Relaxed crystal structures

LaCoOs3B4 (P-1), relaxed in r2SCAN:
{"group": "P-1", "cell": {"a": 7.598, "b": 7.445, "c": 3.942, "alpha": 89.9, "beta": 90.03, "gamma": 91.43}, "sites": [["La", "2i", 0.2496, 0.2465, 0.7666], ["Co", "2i", 0.6018, 0.1356, 0.1414], ["Os", "2i", 0.8878, 0.3563, 0.1436], ["Os", "2i", 0.851, 0.1015, 0.6413], ["Os", "2i", 0.6335, 0.3804, 0.6428], ["B", "2i", 0.5823, 0.0453, 0.6422], ["B", "2i", 0.9117, 0.4675, 0.6419], ["B", "2i", 0.9679, 0.0872, 0.1433], ["B", "2i", 0.5382, 0.4156, 0.1417]]}

LaRe3CoB4 (P-1), relaxed in r2SCAN:
{"group": "P-1", "cell": {"a": 7.618, "b": 7.299, "c": 4.092, "alpha": 89.59, "beta": 90.02, "gamma": 91.23}, "sites": [["La", "2i", 0.2625, 0.2325, 0.8212], ["Co", "2i", 0.6048, 0.1356, 0.1311], ["Re", "2i", 0.8803, 0.3678, 0.1195], ["Re", "2i", 0.8609, 0.1118, 0.6259], ["Re", "2i", 0.6295, 0.383, 0.6212], ["B", "2i", 0.5836, 0.052, 0.6319], ["B", "2i", 0.9174, 0.4535, 0.6261], ["B", "2i", 0.9636, 0.0849, 0.133], ["B", "2i", 0.5575, 0.4231, 0.1253]]}

La2CoOs3B4 (C2), relaxed in r2SCAN:
{"group": "C2", "cell": {"a": 6.35, "b": 10.254, "c": 5.497, "beta": 124.01}, "sites": [["La", "2a", 0, 0.125, 0], ["La", "2b", 0, 0.8827, 0.5], ["Co", "2a", 0, 0.4984, 0], ["Os", "2a", 0, 0.7636, 0], ["Os", "2b", 0, 0.5132, 0.5], ["Os", "2b", 0, 0.2431, 0.5], ["B", "4c", 0.6778, 0.1292, 0.3559], ["B", "4c", 0.3292, 0.8804, 0.1426]]}

La3Co2Os6B6 (Fmmm), relaxed in r2SCAN:
{"group": "Fmmm", "cell": {"a": 5.44, "b": 9.981, "c": 17.074}, "sites": [["La", "4a", 0, 0, 0], ["La", "8i", 0, 0, 0.1858], ["Co", "8f", 0.25, 0.25, 0.25], ["Os", "16j", 0.25, 0.25, 0.0873], ["Os", "8i", 0, 0, 0.407], ["B", "8h", 0, 0.3405, 0], ["B", "16m", 0, 0.3323, 0.1752]]}

LaCoOs3B4 (P2), relaxed in r2SCAN:
{"group": "P2", "cell": {"a": 7.441, "b": 3.949, "c": 7.587, "beta": 91.66}, "sites": [["La", "1a", 0, 0.75, 0], ["La", "1d", 0.5, 0.2132, 0.5], ["Co", "2e", 0.8893, 0.068, 0.3667], ["Os", "2e", 0.8707, 0.567, 0.6156], ["Os", "2e", 0.6112, 0.7853, 0.1521], ["Os", "2e", 0.6492, 0.2855, 0.8971], ["B", "2e", 0.8071, 0.5672, 0.3411], ["B", "2e", 0.8321, 0.0686, 0.7064], ["B", "2e", 0.7235, 0.2836, 0.172], ["B", "2e", 0.6625, 0.7843, 0.778]]}

LaCoIr3B4 (P2), relaxed in r2SCAN:
{"group": "P2", "cell": {"a": 7.487, "b": 3.929, "c": 7.636, "beta": 90.5}, "sites": [["La", "1a", 0, 0.75, 0], ["La", "1d", 0.5, 0.2227, 0.5], ["Co", "2e", 0.8891, 0.0973, 0.3511], ["Ir", "2e", 0.8593, 0.5908, 0.6123], ["Ir", "2e", 0.6151, 0.8075, 0.1644], ["Ir", "2e", 0.6638, 0.3074, 0.8936], ["B", "2e", 0.8026, 0.5908, 0.3417], ["B", "2e", 0.8446, 0.0943, 0.709], ["B", "2e", 0.7301, 0.3022, 0.1682], ["B", "2e", 0.6598, 0.8058, 0.7765]]}
